Relaxed structures from a DFT study of Ti(CH3CH(CH3)OH)(CH3CH(CH3)O)3(NH) adsorbed on N/Ti-terminated TiN(100)

They can include metastable forms and reference structures, such as a clean host or a free molecule. Learned potentials proposed many of the starting structures, and made any amorphous part.

A slab (C12H30N61O4Ti61), relaxed in rev-vdW-DF2 with the first 60 atoms held:
168
Lattice="12.3329 0 0 -5.8037 10.882 0 0 0 27.5" pbc="T T F"
N 0.01 0 6
Ti 7.627 0.363 6
N 2.912 0.726 6
Ti 10.529 1.088 6
N 5.814 1.451 6
Ti 1.098 1.814 6
N 8.716 2.176 6
Ti 4 2.539 6
N -0.715 2.902 6
Ti 6.902 3.265 6
N 2.186 3.627 6
Ti 9.804 3.99 6
N 5.088 4.353 6
Ti 0.373 4.715 6
N 7.99 5.078 6
Ti 3.275 5.441 6
N -1.441 5.804 6
Ti 6.177 6.167 6
N 1.461 6.529 6
Ti -3.255 6.892 6
N 4.363 7.255 6
Ti -0.353 7.617 6
N 7.265 7.98 6
Ti 2.549 8.343 6
N -2.166 8.706 6
Ti 5.451 9.068 6
N 0.736 9.431 6
Ti -3.98 9.794 6
N 3.637 10.156 6
Ti -1.078 10.519 6
Ti 0.01 0 8.115
N 7.627 0.363 8.115
Ti 2.912 0.726 8.115
N 10.529 1.088 8.115
Ti 5.814 1.451 8.115
N 1.098 1.814 8.115
Ti 8.716 2.176 8.115
N 4 2.539 8.115
Ti -0.715 2.902 8.115
N 6.902 3.265 8.115
Ti 2.186 3.627 8.115
N 9.804 3.99 8.115
Ti 5.088 4.353 8.115
N 0.373 4.715 8.115
Ti 7.99 5.078 8.115
N 3.275 5.441 8.115
Ti -1.441 5.804 8.115
N 6.177 6.167 8.115
Ti 1.461 6.529 8.115
N -3.255 6.892 8.115
Ti 4.363 7.255 8.115
N -0.353 7.617 8.115
Ti 7.265 7.98 8.115
N 2.549 8.343 8.115
Ti -2.166 8.706 8.115
N 5.451 9.068 8.115
Ti 0.736 9.431 8.115
N -3.98 9.794 8.115
Ti 3.637 10.156 8.115
N -1.078 10.519 8.115
Ti 7.624 0.371 10.214
Ti 10.556 1.072 10.231
N 5.808 1.448 10.239
Ti 1.109 1.782 10.223
N 8.72 2.175 10.243
Ti 3.983 2.513 10.233
N -0.712 2.9 10.245
Ti 6.896 3.269 10.212
N 2.185 3.62 10.239
Ti 9.796 3.991 10.217
N 5.087 4.355 10.238
Ti 0.38 4.714 10.22
N 7.991 5.085 10.239
Ti 3.276 5.439 10.217
N -1.444 5.804 10.241
Ti 6.193 6.196 10.233
N 1.46 6.529 10.242
Ti -3.263 6.922 10.231
N 4.368 7.258 10.238
Ti -0.364 7.623 10.228
Ti 2.554 8.336 10.218
Ti 5.484 9.074 10.221
N 0.733 9.434 10.239
N 3.64 10.155 10.244
Ti -1.11 10.514 10.228
N 2.905 0.714 10.27
N 7.272 7.989 10.271
N -2.175 8.711 10.26
N -5.791 10.88 10.26
Ti -3.996 9.799 10.383
Ti 5.831 1.455 12.229
Ti 8.719 2.176 12.233
Ti -0.719 2.916 12.23
Ti 2.18 3.643 12.236
Ti 5.086 4.354 12.216
Ti 7.997 5.066 12.231
Ti -1.436 5.785 12.227
Ti 1.46 6.53 12.232
Ti 4.345 7.254 12.233
Ti 0.757 9.438 12.22
Ti 3.622 10.154 12.229
N 1.097 1.847 12.326
Ti -2.118 8.668 12.33
N 5.416 9.055 12.317
N -1.043 10.524 12.342
Ti 12.284 0.032 12.442
N 7.627 0.365 12.391
Ti 2.938 0.77 12.396
N 10.498 1.107 12.382
N 4.01 2.555 12.364
N 6.9 3.267 12.386
N 9.803 3.99 12.392
N 0.372 4.716 12.395
N 3.273 5.441 12.391
N 6.163 6.149 12.359
N -3.239 6.867 12.36
N -0.338 7.609 12.378
Ti 7.24 7.93 12.414
N 2.548 8.344 12.393
N -3.992 9.796 12.528
N 12.316 0.003 14.481
O 2.985 0.538 14.502
O 7.342 8.02 14.481
O -1.971 8.944 14.583
Ti -4.286 9.918 14.641
H -1.778 9.924 14.627
H 4.983 2.489 14.687
H 2.715 3.409 14.654
H 6.521 5.326 14.661
H 4.676 6.953 14.654
H -2.148 6.386 14.904
H -0.181 7.968 14.929
H 11.594 0.427 15.07
H 1.311 2.41 15.188
H 4.933 8.635 15.252
C 2.339 2.716 15.431
C 5.14 7.573 15.447
C 3.246 1.491 15.544
H 8.055 5.66 15.518
C 6.97 5.831 15.529
C 6.646 7.325 15.52
C -1.106 8.189 15.493
H 5.373 1.001 15.599
C 4.721 1.887 15.572
C -1.821 6.897 15.824
H 2.331 3.281 16.376
H 6.561 5.365 16.44
H -1.15 6.226 16.381
H -2.714 7.104 16.433
H 4.651 7.279 16.39
H 3.005 0.972 16.489
H 4.938 2.491 16.467
H 7.016 7.753 16.468
O -4.165 9.865 16.521
H -0.207 9.918 16.457
C -0.794 9.026 16.721
H 0.333 1.224 17.153
H -1.727 9.341 17.211
H -0.196 8.433 17.429
H 6.31 9.673 17.391
C -5.003 10.04 17.642
C 0.677 0.636 18.015
H 1.652 1.033 18.341
H 7.946 8.155 18.542
H -0.041 0.769 18.839
C -4.471 9.217 18.815
H -3.471 9.577 19.104
H 7.198 9.299 19.69

A slab (C12H30N61O4Ti61), relaxed in rev-vdW-DF2 with the first 60 atoms held:
168
Lattice="12.3329 0 0 -5.8037 10.882 0 0 0 27.5" pbc="T T F"
N 0.01 0 6
Ti 7.627 0.363 6
N 2.912 0.726 6
Ti 10.529 1.088 6
N 5.814 1.451 6
Ti 1.098 1.814 6
N 8.716 2.176 6
Ti 4 2.539 6
N -0.715 2.902 6
Ti 6.902 3.265 6
N 2.186 3.627 6
Ti 9.804 3.99 6
N 5.088 4.353 6
Ti 0.373 4.715 6
N 7.99 5.078 6
Ti 3.275 5.441 6
N -1.441 5.804 6
Ti 6.177 6.167 6
N 1.461 6.529 6
Ti -3.255 6.892 6
N 4.363 7.255 6
Ti -0.353 7.617 6
N 7.265 7.98 6
Ti 2.549 8.343 6
N -2.166 8.706 6
Ti 5.451 9.068 6
N 0.736 9.431 6
Ti -3.98 9.794 6
N 3.637 10.156 6
Ti -1.078 10.519 6
Ti 0.01 0 8.115
N 7.627 0.363 8.115
Ti 2.912 0.726 8.115
N 10.529 1.088 8.115
Ti 5.814 1.451 8.115
N 1.098 1.814 8.115
Ti 8.716 2.176 8.115
N 4 2.539 8.115
Ti -0.715 2.902 8.115
N 6.902 3.265 8.115
Ti 2.186 3.627 8.115
N 9.804 3.99 8.115
Ti 5.088 4.353 8.115
N 0.373 4.715 8.115
Ti 7.99 5.078 8.115
N 3.275 5.441 8.115
Ti -1.441 5.804 8.115
N 6.177 6.167 8.115
Ti 1.461 6.529 8.115
N -3.255 6.892 8.115
Ti 4.363 7.255 8.115
N -0.353 7.617 8.115
Ti 7.265 7.98 8.115
N 2.549 8.343 8.115
Ti -2.166 8.706 8.115
N 5.451 9.068 8.115
Ti 0.736 9.431 8.115
N -3.98 9.794 8.115
Ti 3.637 10.156 8.115
N -1.078 10.519 8.115
Ti 7.66 0.368 10.229
N 2.91 0.727 10.243
N 5.816 1.449 10.238
Ti 1.066 1.809 10.222
Ti 3.994 2.546 10.22
Ti 6.914 3.261 10.226
N 2.181 3.624 10.236
Ti 9.812 3.96 10.232
N 5.088 4.353 10.239
Ti 0.358 4.686 10.235
N 7.994 5.077 10.239
Ti 3.271 5.442 10.218
N -1.441 5.798 10.24
Ti 6.171 6.167 10.222
N 1.462 6.528 10.24
Ti -3.249 6.889 10.217
N 4.364 7.261 10.24
Ti -0.347 7.614 10.212
N 7.262 7.981 10.245
Ti 2.566 8.37 10.234
N -2.171 8.707 10.243
Ti 5.44 9.099 10.222
N 0.741 9.434 10.239
Ti -4.007 9.809 10.231
Ti -1.074 10.511 10.214
N 0.007 0.002 10.26
N 8.726 2.171 10.261
N -0.722 2.893 10.272
N 3.645 10.169 10.271
Ti 10.546 1.083 10.385
Ti 2.929 0.727 12.226
Ti 5.794 1.445 12.22
Ti 2.204 3.629 12.236
Ti 5.087 4.353 12.226
Ti 7.987 5.095 12.23
Ti -1.448 5.818 12.229
Ti 1.462 6.53 12.219
Ti 4.369 7.24 12.235
Ti 7.269 7.964 12.23
Ti -2.169 8.707 12.233
Ti 0.719 9.43 12.228
N 7.594 0.359 12.34
N 1.133 1.825 12.312
Ti 8.659 2.217 12.329
N 5.452 9.035 12.326
N 4.001 2.538 12.394
Ti -0.689 2.954 12.412
N 6.882 3.272 12.364
N 9.79 4.014 12.361
N 0.385 4.738 12.364
N 3.276 5.442 12.39
N 6.176 6.165 12.397
N -3.253 6.892 12.391
N -0.352 7.616 12.388
N 2.54 8.328 12.369
N -3.948 9.775 12.383
Ti 3.612 10.112 12.398
N -1.078 10.517 12.391
Ti -5.734 10.845 12.437
N 10.546 1.089 12.537
O -0.747 2.862 14.49
O 3.572 10.355 14.504
N -5.762 10.876 14.483
Ti 10.853 0.979 14.639
O 8.527 1.953 14.565
H 1.919 4.032 14.552
H 8.4 0.962 14.66
H 7.361 4.533 14.724
H 3.859 7.492 14.656
H 1.563 8.466 14.73
H -0.12 5.518 14.763
H 5.878 2.55 14.94
H 1.753 2.273 14.965
H 9.113 4.365 15.1
H -5.029 10.456 15.058
H 5.269 8.489 15.184
C 1.536 3.3 15.292
C 4.243 8.183 15.433
C 0.035 3.483 15.516
C 8.096 4.156 15.457
C 1.864 9.027 15.629
C 3.341 9.409 15.558
C 7.915 2.666 15.683
C -0.338 4.953 15.684
H 1.226 9.921 15.718
C 6.457 2.259 15.832
H -1.403 5.067 15.93
H 6.352 1.175 15.986
H 2.091 3.501 16.223
H -0.227 2.956 16.449
H 7.931 4.702 16.398
H 4.255 7.615 16.377
O 10.623 1.093 16.497
H 0.249 5.402 16.502
H 1.673 8.387 16.506
H 3.607 9.926 16.496
H 8.492 2.359 16.571
H 6.013 2.765 16.704
H 6.768 10.322 17.332
H 0.74 1.121 17.647
C 10.935 0.775 17.83
C 0.055 0.319 17.965
H 4.483 10.812 18.155
H -1.073 2.824 18.492
H 9.573 2.268 18.638
C 10.624 1.962 18.746
H 0.286 0.053 19.008
H 10.8 1.699 19.8

A slab (C12H30N61O4Ti61), relaxed in rev-vdW-DF2 with the first 60 atoms held:
168
Lattice="12.3329 0 0 -5.8037 10.882 0 0 0 27.5" pbc="T T F"
N 0.01 0 6
Ti 7.627 0.363 6
N 2.912 0.726 6
Ti 10.529 1.088 6
N 5.814 1.451 6
Ti 1.098 1.814 6
N 8.716 2.176 6
Ti 4 2.539 6
N -0.715 2.902 6
Ti 6.902 3.265 6
N 2.186 3.627 6
Ti 9.804 3.99 6
N 5.088 4.353 6
Ti 0.373 4.715 6
N 7.99 5.078 6
Ti 3.275 5.441 6
N -1.441 5.804 6
Ti 6.177 6.167 6
N 1.461 6.529 6
Ti -3.255 6.892 6
N 4.363 7.255 6
Ti -0.353 7.617 6
N 7.265 7.98 6
Ti 2.549 8.343 6
N -2.166 8.706 6
Ti 5.451 9.068 6
N 0.736 9.431 6
Ti -3.98 9.794 6
N 3.637 10.156 6
Ti -1.078 10.519 6
Ti 0.01 0 8.115
N 7.627 0.363 8.115
Ti 2.912 0.726 8.115
N 10.529 1.088 8.115
Ti 5.814 1.451 8.115
N 1.098 1.814 8.115
Ti 8.716 2.176 8.115
N 4 2.539 8.115
Ti -0.715 2.902 8.115
N 6.902 3.265 8.115
Ti 2.186 3.627 8.115
N 9.804 3.99 8.115
Ti 5.088 4.353 8.115
N 0.373 4.715 8.115
Ti 7.99 5.078 8.115
N 3.275 5.441 8.115
Ti -1.441 5.804 8.115
N 6.177 6.167 8.115
Ti 1.461 6.529 8.115
N -3.255 6.892 8.115
Ti 4.363 7.255 8.115
N -0.353 7.617 8.115
Ti 7.265 7.98 8.115
N 2.549 8.343 8.115
Ti -2.166 8.706 8.115
N 5.451 9.068 8.115
Ti 0.736 9.431 8.115
N -3.98 9.794 8.115
Ti 3.637 10.156 8.115
N -1.078 10.519 8.115
N 0.006 0 10.24
N 2.914 0.725 10.243
Ti 10.497 1.086 10.225
Ti 1.088 1.821 10.219
Ti 4.022 2.53 10.232
N -0.722 2.897 10.236
Ti 6.912 3.234 10.223
N 2.188 3.628 10.24
Ti 9.792 3.958 10.237
N 5.092 4.35 10.238
Ti 0.362 4.711 10.215
N 7.991 5.072 10.243
Ti 3.275 5.445 10.224
N -1.44 5.807 10.247
Ti 6.175 6.164 10.223
N 1.46 6.533 10.244
Ti -3.25 6.889 10.21
N 4.358 7.257 10.237
Ti -0.332 7.656 10.233
N 7.262 7.98 10.24
Ti 2.539 8.376 10.22
N -2.161 8.709 10.245
Ti 5.428 9.074 10.233
Ti -3.975 9.789 10.216
Ti -1.041 10.525 10.218
N 5.82 1.449 10.267
N 8.709 2.164 10.276
N 0.741 9.439 10.267
N 3.634 10.16 10.268
Ti 7.624 0.355 10.414
Ti 0.031 0.002 12.222
Ti 2.893 0.72 12.226
Ti -0.701 2.903 12.24
Ti 2.183 3.627 12.225
Ti 5.086 4.37 12.234
Ti 7.985 5.096 12.227
Ti -1.443 5.808 12.227
Ti 1.462 6.512 12.229
Ti 4.366 7.236 12.235
Ti 7.267 7.98 12.227
Ti -2.182 8.706 12.234
N 10.559 1.088 12.325
N 6.902 3.298 12.33
N 2.561 8.31 12.313
N -1.117 10.521 12.323
Ti 5.753 1.491 12.417
N 1.098 1.814 12.395
Ti 8.75 2.231 12.444
N 3.974 2.549 12.363
N 9.81 4.016 12.379
N 0.373 4.716 12.385
N 3.268 5.438 12.392
N 6.18 6.168 12.396
N -3.256 6.895 12.386
N -0.369 7.592 12.396
N 5.479 9.056 12.367
N -3.979 9.792 12.393
Ti 3.707 10.12 12.423
N 7.625 0.352 12.467
Ti 0.706 9.381 12.511
Ti 7.584 0.273 14.422
O 5.933 1.496 14.444
O 8.711 2.042 14.494
H 4.803 7.557 14.539
N 0.796 9.517 14.515
O 3.61 10.202 14.477
H -1.229 3.599 14.572
H 4.283 3.83 14.563
H 11.351 1.812 14.731
H 3.217 1.607 14.879
H 3.02 7.669 14.867
H 6.225 9.623 14.903
H 6.022 4.064 14.985
H 0.386 8.743 15.052
C -1.368 2.716 15.223
C 4.024 7.899 15.25
C 5.07 3.617 15.308
H 8.906 4.607 15.285
C 5.232 2.107 15.512
C 4.155 9.4 15.521
C 9.484 2.54 15.573
C 3.891 1.407 15.73
H 4.038 0.319 15.811
C 5.603 9.799 15.797
H -0.772 2.894 16.133
C 8.883 3.848 16.085
H 5.672 10.862 16.069
H 4.76 4.106 16.246
H 4.193 7.325 16.175
H 9.436 1.787 16.387
H 5.846 1.97 16.422
H 7.837 3.704 16.393
H 3.562 9.613 16.427
H 3.391 1.774 16.642
H 6.02 9.2 16.623
H 1.092 10.163 16.598
O 7.454 0.082 16.704
H 9.452 4.239 16.944
H 7.471 1.694 17.948
C 7.433 0.596 18.058
H 5.262 0.549 18.187
H 9.585 0.4 18.273
C 6.138 0.196 18.747
C 8.668 0.124 18.812
H 0.275 9.98 18.838
H 2.85 9.911 18.933
H 6.095 0.618 19.761
H 8.703 0.582 19.812

A slab (C12H30N61O4Ti61), relaxed in rev-vdW-DF2 with the first 60 atoms held:
168
Lattice="12.3329 0 0 -5.8037 10.882 0 0 0 27.5" pbc="T T F"
N 0.01 0 6
Ti 7.627 0.363 6
N 2.912 0.726 6
Ti 10.529 1.088 6
N 5.814 1.451 6
Ti 1.098 1.814 6
N 8.716 2.176 6
Ti 4 2.539 6
N -0.715 2.902 6
Ti 6.902 3.265 6
N 2.186 3.627 6
Ti 9.804 3.99 6
N 5.088 4.353 6
Ti 0.373 4.715 6
N 7.99 5.078 6
Ti 3.275 5.441 6
N -1.441 5.804 6
Ti 6.177 6.167 6
N 1.461 6.529 6
Ti -3.255 6.892 6
N 4.363 7.255 6
Ti -0.353 7.617 6
N 7.265 7.98 6
Ti 2.549 8.343 6
N -2.166 8.706 6
Ti 5.451 9.068 6
N 0.736 9.431 6
Ti -3.98 9.794 6
N 3.637 10.156 6
Ti -1.078 10.519 6
Ti 0.01 0 8.115
N 7.627 0.363 8.115
Ti 2.912 0.726 8.115
N 10.529 1.088 8.115
Ti 5.814 1.451 8.115
N 1.098 1.814 8.115
Ti 8.716 2.176 8.115
N 4 2.539 8.115
Ti -0.715 2.902 8.115
N 6.902 3.265 8.115
Ti 2.186 3.627 8.115
N 9.804 3.99 8.115
Ti 5.088 4.353 8.115
N 0.373 4.715 8.115
Ti 7.99 5.078 8.115
N 3.275 5.441 8.115
Ti -1.441 5.804 8.115
N 6.177 6.167 8.115
Ti 1.461 6.529 8.115
N -3.255 6.892 8.115
Ti 4.363 7.255 8.115
N -0.353 7.617 8.115
Ti 7.265 7.98 8.115
N 2.549 8.343 8.115
Ti -2.166 8.706 8.115
N 5.451 9.068 8.115
Ti 0.736 9.431 8.115
N -3.98 9.794 8.115
Ti 3.637 10.156 8.115
N -1.078 10.519 8.115
Ti 7.624 0.365 10.212
N 2.91 0.717 10.236
Ti 10.523 1.088 10.212
N 5.814 1.452 10.243
Ti 1.107 1.811 10.22
N 8.718 2.183 10.241
Ti 4 2.532 10.214
N -0.719 2.904 10.244
Ti 6.92 3.292 10.227
N 2.183 3.629 10.239
Ti 9.796 4.027 10.22
N 5.092 4.357 10.241
Ti 0.354 4.733 10.237
Ti 3.272 5.439 10.222
Ti 6.213 6.177 10.219
N 1.456 6.532 10.237
N 4.366 7.252 10.247
Ti -0.384 7.606 10.224
Ti 2.543 8.342 10.22
Ti 5.477 9.051 10.231
N 0.73 9.428 10.239
Ti -3.971 9.76 10.222
N 3.641 10.152 10.244
Ti -1.097 10.494 10.233
N -5.792 10.88 10.244
N 7.995 5.088 10.265
N -1.449 5.81 10.279
N 7.269 7.979 10.266
N -2.17 8.696 10.268
Ti -3.26 6.896 10.416
Ti 0.003 0.018 12.228
Ti 2.907 0.743 12.235
Ti 5.816 1.451 12.222
Ti 8.722 2.158 12.226
Ti -0.716 2.885 12.228
Ti 2.183 3.624 12.226
Ti 5.066 4.347 12.223
Ti 1.472 6.536 12.238
Ti 4.347 7.249 12.232
Ti 0.757 9.44 12.223
Ti 3.64 10.154 12.233
N 9.816 3.96 12.338
N 6.138 6.152 12.325
N -0.324 7.627 12.33
N -3.985 9.83 12.312
N 7.629 0.364 12.39
N 10.527 1.087 12.39
N 1.097 1.812 12.394
N 4 2.541 12.391
N 6.894 3.244 12.362
N 0.389 4.696 12.375
Ti 7.972 5.033 12.416
N 3.275 5.438 12.393
Ti -1.382 5.765 12.444
N 2.549 8.346 12.392
Ti -2.124 8.757 12.426
N 5.423 9.086 12.394
N -1.06 10.543 12.366
N -3.265 6.902 12.48
Ti 7.206 8.025 12.506
Ti -3.368 6.95 14.443
O 8.019 5.103 14.471
H 1.387 5.666 14.521
O -1.508 5.88 14.502
N 7.366 7.949 14.493
O -2.159 8.629 14.481
H 3.419 0.643 14.557
H 6.536 3.706 14.609
H 0.688 7.315 14.791
H -0.134 10.41 14.842
H -3.879 10.556 14.906
H 0.001 3.66 14.994
H 6.649 8.29 15.139
H 5.579 5.918 15.229
C 0.816 6.308 15.215
C 7.098 4.379 15.287
C -2.884 10.843 15.273
C -0.551 5.687 15.525
C -2.031 9.596 15.515
H 8.584 2.857 15.708
C -0.563 9.951 15.748
C -0.422 4.199 15.859
C 6.081 5.284 15.975
H 0.022 9.056 16.004
H -1.405 3.758 16.085
H 1.422 6.393 16.132
H 2.804 0.539 16.205
C 7.85 3.469 16.256
H -0.914 6.22 16.434
H -2.408 9.129 16.442
H 5.322 4.668 16.486
H -0.466 10.677 16.573
H 0.248 4.038 16.719
H 6.564 5.94 16.711
O -3.317 6.624 16.724
H 7.149 2.791 16.768
H -2.782 5.81 16.781
H 8.384 4.044 17.03
H -4.45 8.917 17.176
C -3.27 7.302 18.01
H 6.942 7.722 18.101
H -2.317 7.864 18.064
C 7.895 8.269 18.062
H -4.358 8.9 18.959
H -2.453 5.575 19.056
H 8.096 5.693 19.095
C -3.303 6.273 19.129
H -3.238 6.774 20.105
